Relaxed crystal structures

Y2Zr2N3 (Cm), relaxed in r2SCAN:
{"group": "Cm", "cell": {"a": 11.268, "b": 3.356, "c": 5.782, "beta": 100.98}, "sites": [["Y", "2a", 0.36, 0, 0.12], ["Y", "2a", 0.8487, 0, 0.632], ["Zr", "2a", 0.1186, 0, 0.3598], ["Zr", "2a", 0.6108, 0, 0.884], ["N", "2a", -0.0068, 0, -0.0004], ["N", "2a", 0.2237, 0, 0.7477], ["N", "2a", 0.7259, 0, 0.2415]]}
